Relaxed point defects in Zr2IrCo3 (R-3m)

Each is one defect in a periodic cell, named by the atoms that it adds and removes. Nearby atoms may have rearranged, and its site needn't be the most stable one. Unless it was free, the lattice is the bulk crystal's, which may come from another functional.

One interstitial H atom (Co18HIr6Zr12, net moment 23.2 μB), relaxed in r2SCAN with the lattice free:
37
Lattice="-7.2618 4.1941 -0.0078 -21.7802 4.2031 -0.0191 -16.937 6.9895 8.8275" pbc="T T T"
Zr -9.666 2.788 0.614
Zr -26.629 7.018 0.627
Zr -21.804 6.993 0.631
Co -7.281 2.81 2.176
H -10.655 3.36 2.21
Co -20.582 4.895 2.168
Co -18.174 4.885 2.176
Co -15.754 4.908 2.17
Co -13.348 4.915 2.158
Co -10.943 4.99 2.157
Co -24.203 7.009 2.163
Co -19.47 6.99 2.151
Co -30.253 9.121 2.164
Zr -26.639 6.998 3.68
Zr -21.79 7.007 3.685
Zr -16.907 6.978 3.773
Ir -19.369 5.609 4.38
Ir -14.53 5.601 4.385
Ir -31.478 9.795 4.369
Zr -29.034 8.417 5.068
Zr -24.226 8.38 5.061
Zr -19.371 8.394 5.075
Co -18.158 6.298 6.59
Co -15.739 6.3 6.595
Co -26.627 8.4 6.58
Co -21.793 8.396 6.571
Co -35.099 10.5 6.573
Co -32.681 10.495 6.582
Co -30.26 10.496 6.565
Co -27.839 10.496 6.582
Co -38.727 12.596 6.573
Zr -24.192 8.392 8.095
Zr -19.379 8.389 8.112
Zr -36.312 12.604 8.097
Ir -16.957 6.994 8.799
Ir -33.893 11.204 8.782
Ir -29.071 11.206 8.768
